Relaxed point defects in Be4SeS3 (P63mc)

Each is one defect in a periodic cell, named by the atoms that it adds and removes. Nearby atoms may have rearranged, and its site needn't be the most stable one. Unless it was free, the lattice is the bulk crystal's, which may come from another functional.

P in place of one S atom (Be96PS71Se24, charge -1), relaxed in r2SCAN:
192
Lattice="13.9423 0 -5.7453 -6.9711 12.0744 -5.7453 6.9711 12.0744 5.7453" pbc="T T T"
S 6.969 10.077 -9.343
S 5.236 13.071 -9.343
S 8.679 13.075 -9.341
Be 10.45 7.986 -8.598
Be 1.683 11.102 -8.586
Be 5.287 11.1 -8.592
Be 8.669 11.107 -8.603
Be 6.972 14.013 -8.596
Be 8.778 17.142 -8.597
S 8.727 5.039 -6.469
S 12.181 5.037 -6.471
S 3.486 8.033 -6.469
Se 6.972 8.05 -6.472
S 10.454 8.029 -6.468
S -1.728 11.068 -6.493
S 1.725 11.079 -6.469
S 5.244 11.076 -6.469
S 8.702 11.078 -6.47
S 12.213 11.065 -6.451
S 0.007 14.075 -6.493
Se 3.487 14.088 -6.471
S 6.97 14.07 -6.469
Se 10.448 14.092 -6.454
S 5.214 17.118 -6.471
S 8.728 17.117 -6.469
S 12.186 17.11 -6.47
S 10.457 20.106 -6.47
Be 3.48 10.067 -5.822
Be 10.466 10.066 -5.824
Be 6.973 16.098 -5.828
Be 12.258 0.974 -5.718
Be 10.455 4.09 -5.718
Be 1.799 7.01 -5.718
Be 5.172 7.011 -5.718
Be 8.773 7.011 -5.719
Be 12.141 7.01 -5.722
Be -0.014 10.135 -5.71
Be 6.978 10.133 -5.722
Be 13.932 10.132 -5.718
Be -1.681 13.044 -5.682
Be 12.257 13.047 -5.736
Be -5.274 13.053 -5.711
Be 1.673 13.056 -5.71
Be 5.287 13.05 -5.72
Be 8.665 13.053 -5.719
Be 3.485 16.166 -5.72
Be 10.456 16.156 -5.719
Be 5.171 19.086 -5.718
Be 8.772 19.082 -5.719
Be 12.143 19.076 -5.722
Be 13.949 22.204 -5.719
S 8.701 0.996 -3.6
S 3.486 4.043 -3.6
Se 6.971 4.028 -3.602
S 10.455 4.042 -3.597
Se 13.94 4.026 -3.6
S -1.758 7.029 -3.598
S 1.762 7.029 -3.597
S 5.215 7.034 -3.597
S 8.729 7.036 -3.596
S 12.184 7.037 -3.598
S 15.696 7.043 -3.597
Se -3.489 10.042 -3.595
S 0.004 10.056 -3.597
Se 3.485 10.062 -3.598
S 6.973 10.078 -3.597
Se 10.456 10.061 -3.593
S 13.942 10.08 -3.592
P -1.729 13.072 -3.596
S 1.75 13.079 -3.596
S 5.252 13.071 -3.597
S 8.7 13.071 -3.591
S 12.214 13.071 -3.596
S 15.67 13.071 -3.592
S -3.499 16.132 -3.595
Se 0.016 16.111 -3.596
S 3.49 16.118 -3.598
Se 6.975 16.097 -3.6
S 10.457 16.117 -3.591
Se 13.941 16.096 -3.593
S 1.762 19.117 -3.598
S 5.215 19.11 -3.596
S 8.73 19.108 -3.596
S 12.183 19.107 -3.597
S 15.694 19.1 -3.596
Se 10.455 22.135 -3.598
S 6.974 22.151 -3.6
Be 6.971 8.05 -2.951
Be 0.005 8.053 -2.956
Be 13.943 8.053 -2.951
Be -3.45 14.067 -2.96
Be 3.485 14.079 -2.957
Be 10.461 14.084 -2.952
Be 13.942 20.124 -2.954
Be 10.455 2.01 -2.948
Be -1.684 11.135 -2.852
Be 1.669 11.11 -2.858
Be -0.029 14.002 -2.852
Be -1.799 17.124 -2.858
Be 1.795 17.142 -2.852
Be 6.972 20.124 -2.948
Be 6.975 1.949 -2.843
Be -1.801 5.064 -2.849
Be 1.803 5.063 -2.844
Be 5.171 5.062 -2.842
Be 8.77 5.064 -2.844
Be 12.144 5.064 -2.849
Be 3.486 7.985 -2.847
Be 10.457 7.985 -2.846
Be 17.429 7.983 -2.849
Be 5.284 11.099 -2.849
Be 8.657 11.101 -2.846
Be 12.257 11.105 -2.847
Be 15.627 11.102 -2.845
Be 6.975 14.017 -2.847
Be 13.937 14.017 -2.847
Be 5.172 17.137 -2.849
Be 8.774 17.137 -2.846
Be 12.142 17.137 -2.846
Be 15.738 17.135 -2.847
Be 3.486 20.061 -2.845
Be 10.457 20.057 -2.846
Be 5.286 23.171 -2.843
S -0.003 1.994 -0.725
Se 3.483 2.013 -0.745
S 1.756 5.039 -0.725
S 5.213 5.036 -0.724
S 8.73 5.042 -0.725
Se -0.001 8.048 -0.724
S 3.485 8.033 -0.724
Se 6.971 8.05 -0.725
S 10.456 8.033 -0.725
Se 13.942 8.05 -0.725
S 1.723 11.079 -0.725
S 5.242 11.076 -0.724
S 8.698 11.076 -0.724
S 12.215 11.077 -0.723
S 15.67 11.075 -0.723
S 19.185 11.075 -0.724
S 0.01 14.075 -0.706
Se 3.488 14.085 -0.724
S 6.972 14.068 -0.724
Se 10.457 14.087 -0.725
S 13.942 14.069 -0.723
Se 17.426 14.085 -0.726
S 1.759 17.114 -0.723
S 5.217 17.111 -0.726
S 8.73 17.113 -0.724
S 12.184 17.115 -0.724
Se 0 20.122 -0.725
S 3.486 20.104 -0.725
Se 6.973 20.122 -0.726
S 1.731 23.151 -0.724
Be 0.001 4.023 -0.079
Be 6.972 4.01 -0.069
Be 3.476 10.065 -0.082
Be 10.456 10.062 -0.077
Be 17.428 10.06 -0.077
Be 0.002 16.087 -0.079
Be 6.973 16.098 -0.078
Be 13.942 16.099 -0.077
Be 3.499 22.141 -0.069
Be 3.484 4.077 0.035
Be 1.797 7.008 0.025
Be 5.169 7.003 0.026
Be 8.772 7.008 0.027
Be 6.969 10.128 0.027
Be 13.942 10.128 0.028
Be 5.284 13.048 0.026
Be 8.656 13.047 0.028
Be 12.256 13.047 0.031
Be 15.627 13.046 0.028
Be 1.677 13.053 0.027
Be 3.485 16.164 0.023
Be 10.457 16.165 0.028
Be 1.803 19.081 0.026
Be 5.172 19.084 0.025
S 5.214 7.037 2.148
Se 3.484 10.064 2.147
S 6.971 10.08 2.149
Se 10.455 10.062 2.143
S 5.241 13.071 2.149
S 8.696 13.07 2.145
S 12.215 13.072 2.145
S 3.484 16.114 2.148
Se 6.972 16.097 2.147
Be 6.97 8.048 2.793
Be 3.483 14.085 2.795
Be 10.452 14.088 2.801
Be 5.286 11.1 2.899
Be 8.658 11.102 2.904
Be 6.971 14.018 2.901

P in place of one S atom (Be96PS71Se24, charge +1), relaxed in r2SCAN:
192
Lattice="13.9423 0 -5.7453 -6.9711 12.0744 -5.7453 6.9711 12.0744 5.7453" pbc="T T T"
S 8.545 13.164 -9.352
S 7.027 10.1 -9.35
S 5.195 13.079 -9.347
Be 10.322 14.074 -8.686
Be 1.695 11.094 -8.608
Be 5.299 11.112 -8.598
Be 8.622 11.245 -8.583
Be 6.867 14.076 -8.583
Be 8.756 17.134 -8.593
Be 10.486 7.668 -8.464
S -1.681 11.045 -6.587
S 8.722 5.044 -6.473
S 12.175 5.046 -6.473
S 3.492 8.027 -6.473
S 10.462 8.038 -6.464
Se 6.972 8.058 -6.466
S 1.742 11.067 -6.48
S 5.252 11.08 -6.478
S 8.708 11.097 -6.481
S -0.028 14.038 -6.473
Se 3.467 14.082 -6.471
S 6.946 14.083 -6.464
Se 10.441 14.087 -6.462
S 5.193 17.115 -6.467
S 8.72 17.109 -6.471
S 12.177 17.11 -6.465
S 10.459 20.102 -6.47
S 12.266 11.055 -6.389
Be 0.023 10.117 -5.75
Be 3.502 10.054 -5.833
Be 10.456 10.088 -5.825
Be -1.742 12.983 -5.824
Be 6.956 16.109 -5.82
Be 12.24 0.977 -5.723
Be 10.448 4.09 -5.715
Be 1.811 7 -5.723
Be 5.171 7.004 -5.717
Be 8.752 7.004 -5.707
Be 12.162 7.003 -5.7
Be 6.975 10.139 -5.721
Be 13.99 10.102 -5.663
Be 1.669 13.035 -5.744
Be 5.275 13.049 -5.719
Be 12.234 13.049 -5.703
Be 8.641 13.068 -5.71
Be 3.47 16.16 -5.721
Be 10.443 16.165 -5.713
Be 5.16 19.084 -5.718
Be 8.772 19.079 -5.722
Be 12.14 19.086 -5.716
Be 13.952 22.211 -5.732
Se -3.309 10.648 -3.713
P -2.111 12.748 -3.726
S 8.682 0.99 -3.603
S 3.485 4.037 -3.613
Se 6.965 4.012 -3.602
S 10.44 4.044 -3.597
Se 13.903 4.061 -3.6
S 1.778 7.017 -3.598
S 5.225 7.022 -3.597
S 8.726 7.033 -3.597
S 12.178 7.047 -3.593
S 15.704 7.028 -3.595
S -1.739 7.061 -3.604
S 0.096 10.024 -3.603
Se 3.524 10.042 -3.604
S 6.984 10.078 -3.605
Se 10.457 10.067 -3.609
S 13.961 10.071 -3.569
S 1.746 13.028 -3.6
S 5.246 13.064 -3.599
S 8.691 13.078 -3.598
S 12.212 13.079 -3.595
S 15.674 13.068 -3.588
Se -0.056 16.005 -3.605
S -3.512 16.095 -3.602
S 3.47 16.102 -3.597
Se 6.963 16.105 -3.597
S 10.458 16.123 -3.597
Se 13.946 16.11 -3.601
S 1.744 19.083 -3.593
S 5.203 19.108 -3.593
S 8.735 19.108 -3.601
S 12.204 19.119 -3.596
S 15.722 19.154 -3.605
S 6.991 22.136 -3.629
Se 10.478 22.132 -3.603
Be 10.423 2.012 -2.954
Be 6.972 8.05 -2.95
Be 10.449 14.095 -2.953
Be 6.974 20.115 -2.965
Be 6.954 1.93 -2.859
Be 5.169 5.051 -2.851
Be 0.055 8.023 -2.926
Be 13.949 8.039 -2.941
Be 8.656 11.108 -2.852
Be 3.511 14.08 -2.946
Be 8.769 17.141 -2.85
Be 13.943 20.153 -2.934
Be -1.792 5.046 -2.844
Be 1.81 5.051 -2.85
Be 8.756 5.058 -2.847
Be 12.115 5.08 -2.842
Be 3.505 7.967 -2.843
Be 10.45 7.987 -2.848
Be 17.433 7.97 -2.844
Be 1.754 11.059 -2.828
Be 5.305 11.095 -2.846
Be 12.264 11.1 -2.849
Be 15.647 11.094 -2.834
Be 6.967 14.027 -2.847
Be 13.945 14.021 -2.845
Be -1.836 17.109 -2.835
Be 1.787 17.112 -2.847
Be 5.161 17.138 -2.848
Be 12.141 17.147 -2.845
Be 15.742 17.13 -2.842
Be 3.478 20.059 -2.848
Be 10.462 20.057 -2.849
Be -1.373 11.067 -2.661
Be 0.225 14.047 -2.722
Se 3.451 2.011 -0.776
S 1.72 23.177 -0.753
S -0.032 2.012 -0.742
S 1.754 5.034 -0.73
S 5.206 5.024 -0.725
S 8.707 5.026 -0.721
Se 0.013 8.039 -0.712
S 3.495 8.019 -0.723
Se 6.968 8.042 -0.727
S 10.446 8.025 -0.731
Se 13.939 8.036 -0.726
S 1.752 11.062 -0.711
S 5.25 11.072 -0.728
S 8.696 11.076 -0.738
S 12.214 11.07 -0.734
S 15.681 11.074 -0.723
S 19.192 11.078 -0.727
S 0.01 14.057 -0.691
Se 3.487 14.086 -0.723
S 6.963 14.075 -0.73
Se 10.451 14.087 -0.737
S 13.939 14.069 -0.733
Se 17.416 14.092 -0.728
S 1.753 17.121 -0.726
S 5.203 17.123 -0.724
S 8.727 17.112 -0.732
S 12.183 17.114 -0.729
Se -0.001 20.127 -0.723
Se 6.98 20.114 -0.731
S 3.488 20.151 -0.699
Be 3.522 22.228 -0.19
Be -0.008 4.031 -0.079
Be 6.952 3.989 -0.103
Be 3.511 10.045 -0.07
Be 10.448 10.057 -0.1
Be 17.437 10.058 -0.081
Be -0.006 16.12 -0.071
Be 6.97 16.103 -0.086
Be 13.931 16.094 -0.08
Be 1.644 1.007 0.002
Be 3.475 4.074 0.018
Be 1.816 6.995 0.033
Be 5.176 6.994 0.029
Be 8.762 7.001 0.023
Be 6.975 10.122 0.02
Be 13.952 10.118 0.005
Be 5.291 13.04 0.024
Be 8.648 13.048 0.009
Be 12.25 13.047 0.006
Be 15.62 13.045 0.023
Be 3.483 16.167 0.021
Be 10.453 16.164 0.016
Be 1.806 19.104 0.001
Be 5.171 19.097 0.002
Be 1.711 13.027 0.051
S 6.971 10.067 2.141
Se 10.444 10.05 2.119
S 5.236 13.069 2.142
S 8.679 13.074 2.124
S 12.201 13.067 2.118
S 3.484 16.125 2.145
Se 6.969 16.107 2.139
S 5.216 7.003 2.152
Se 3.497 10.05 2.15
Be 6.964 8.038 2.791
Be 12.272 11.081 2.813
Be 3.487 14.084 2.798
Be 10.436 14.084 2.759
Be 5.291 11.097 2.896
Be 8.649 11.108 2.868
Be 6.957 14.023 2.885

P in place of one S atom (Be96PS71Se24, atomic moments summing to 0.6 μB), relaxed in r2SCAN:
192
Lattice="13.9423 0 -5.7453 -6.9711 12.0744 -5.7453 6.9711 12.0744 5.7453" pbc="T T T"
S 6.982 10.087 -9.344
S 5.232 13.074 -9.347
S 8.663 13.088 -9.346
Be 10.476 8.009 -8.592
Be 1.686 11.099 -8.597
Be 5.288 11.105 -8.595
Be 8.66 11.128 -8.593
Be 6.952 14.029 -8.594
Be 8.756 17.15 -8.594
S 8.729 5.047 -6.474
S 12.181 5.048 -6.473
S 3.486 8.031 -6.473
S 10.459 8.044 -6.475
Se 6.971 8.053 -6.473
S -1.723 11.07 -6.502
S 1.729 11.075 -6.474
S 5.244 11.077 -6.472
S 8.702 11.084 -6.47
S 0.006 14.064 -6.503
Se 3.482 14.085 -6.473
S 6.964 14.073 -6.47
Se 10.444 14.094 -6.456
S 5.204 17.114 -6.471
S 8.721 17.117 -6.47
S 12.181 17.108 -6.47
S 10.455 20.104 -6.472
S 12.232 11.074 -6.44
Be 3.487 10.061 -5.828
Be 10.455 10.067 -5.819
Be -1.698 13.054 -5.766
Be 6.965 16.102 -5.826
Be 12.255 0.976 -5.723
Be 10.455 4.096 -5.721
Be 1.8 7.011 -5.723
Be 5.172 7.011 -5.721
Be 8.771 7.016 -5.723
Be 12.143 7.017 -5.72
Be -0.003 10.134 -5.728
Be 6.974 10.132 -5.722
Be 13.958 10.125 -5.701
Be 1.678 13.045 -5.726
Be 5.285 13.048 -5.721
Be -5.288 13.058 -5.726
Be 8.653 13.056 -5.714
Be 12.246 13.059 -5.712
Be 3.478 16.162 -5.722
Be 10.447 16.164 -5.715
Be 5.165 19.084 -5.721
Be 8.768 19.084 -5.721
Be 12.14 19.081 -5.722
Be 13.946 22.205 -5.723
P -1.788 13.121 -3.657
S 8.7 0.994 -3.607
S 3.483 4.046 -3.608
Se 6.969 4.025 -3.608
S 10.451 4.043 -3.599
Se 13.927 4.035 -3.602
S -1.753 7.048 -3.599
S 1.765 7.031 -3.601
S 5.219 7.031 -3.599
S 8.73 7.036 -3.6
S 12.182 7.041 -3.599
S 15.692 7.043 -3.599
Se -3.441 10.139 -3.603
S 0.033 10.066 -3.598
Se 3.504 10.052 -3.601
S 6.979 10.078 -3.6
Se 10.458 10.066 -3.597
S 13.947 10.083 -3.588
S 1.76 13.051 -3.596
S 5.253 13.067 -3.598
S 8.698 13.074 -3.594
S 12.213 13.079 -3.593
S 15.677 13.071 -3.588
Se -0.044 16.02 -3.603
S -3.518 16.137 -3.6
S 3.478 16.106 -3.598
Se 6.969 16.1 -3.601
S 10.456 16.122 -3.594
Se 13.945 16.108 -3.599
S 1.743 19.083 -3.599
S 5.208 19.105 -3.599
S 8.728 19.11 -3.6
S 12.19 19.113 -3.6
S 15.713 19.133 -3.601
S 6.974 22.149 -3.606
Se 10.46 22.134 -3.602
Be 10.45 2.012 -2.955
Be 6.973 8.049 -2.954
Be 10.454 14.092 -2.951
Be 6.969 20.123 -2.955
Be 13.945 20.134 -2.953
Be 6.972 1.942 -2.865
Be 1.8 5.062 -2.851
Be 5.169 5.06 -2.852
Be 0.016 8.04 -2.949
Be 13.94 8.053 -2.95
Be -3.523 14.103 -2.946
Be 3.503 14.078 -2.948
Be 5.286 23.168 -2.864
Be -1.801 5.071 -2.848
Be 8.765 5.063 -2.85
Be 12.133 5.069 -2.849
Be 3.494 7.976 -2.847
Be 10.455 7.985 -2.848
Be 17.427 7.977 -2.848
Be -1.582 11.083 -2.777
Be 1.716 11.085 -2.842
Be 5.297 11.097 -2.847
Be 8.658 11.105 -2.846
Be 12.259 11.107 -2.844
Be 15.635 11.099 -2.841
Be 0.058 13.925 -2.78
Be 6.973 14.021 -2.846
Be 13.945 14.024 -2.846
Be -1.821 17.118 -2.848
Be 1.788 17.107 -2.845
Be 5.167 17.136 -2.848
Be 8.769 17.141 -2.848
Be 12.141 17.144 -2.847
Be 15.749 17.151 -2.848
Be 3.479 20.049 -2.848
Be 10.457 20.057 -2.849
Se 3.466 2.023 -0.765
S -0.007 2.001 -0.731
S 1.751 5.043 -0.731
S 5.209 5.033 -0.729
S 8.717 5.033 -0.725
S 3.489 8.028 -0.726
Se 6.968 8.047 -0.729
S 10.45 8.029 -0.726
Se 13.937 8.048 -0.727
Se 0.004 8.052 -0.725
S 1.74 11.071 -0.719
S 5.248 11.075 -0.726
S 8.697 11.076 -0.728
S 12.212 11.076 -0.726
S 15.672 11.075 -0.724
S 19.186 11.078 -0.726
S 0.015 14.058 -0.693
Se 3.489 14.085 -0.723
S 6.969 14.072 -0.727
Se 10.453 14.089 -0.729
S 13.942 14.071 -0.728
Se 17.427 14.092 -0.727
S 1.752 17.112 -0.728
S 5.21 17.117 -0.726
S 8.726 17.115 -0.728
S 12.183 17.117 -0.728
Se -0.003 20.124 -0.729
S 3.484 20.114 -0.725
Se 6.971 20.125 -0.729
S 1.728 23.156 -0.73
Be -0.004 4.029 -0.082
Be 6.959 4.001 -0.093
Be 3.495 10.055 -0.077
Be 10.452 10.06 -0.083
Be 17.43 10.06 -0.081
Be -0.002 16.1 -0.076
Be 6.97 16.101 -0.081
Be 13.941 16.103 -0.085
Be 3.496 22.156 -0.094
Be 3.475 4.086 0.021
Be 1.801 7.008 0.025
Be 5.171 7.001 0.024
Be 8.764 7.003 0.022
Be 6.973 10.125 0.025
Be 13.943 10.127 0.022
Be 1.697 13.039 0.044
Be 5.289 13.046 0.026
Be 8.653 13.047 0.021
Be 12.254 13.049 0.02
Be 15.628 13.048 0.021
Be 3.484 16.166 0.024
Be 10.455 16.169 0.021
Be 1.799 19.091 0.02
Be 5.17 19.09 0.022
S 5.213 7.019 2.147
Se 3.49 10.058 2.147
S 6.97 10.071 2.147
Se 10.449 10.053 2.138
S 5.241 13.071 2.147
S 8.69 13.069 2.137
S 12.208 13.069 2.134
S 3.486 16.122 2.145
Se 6.968 16.102 2.143
Be 6.965 8.04 2.792
Be 3.489 14.09 2.797
Be 10.444 14.091 2.777
Be 5.288 11.099 2.898
Be 8.654 11.101 2.894
Be 6.968 14.021 2.895
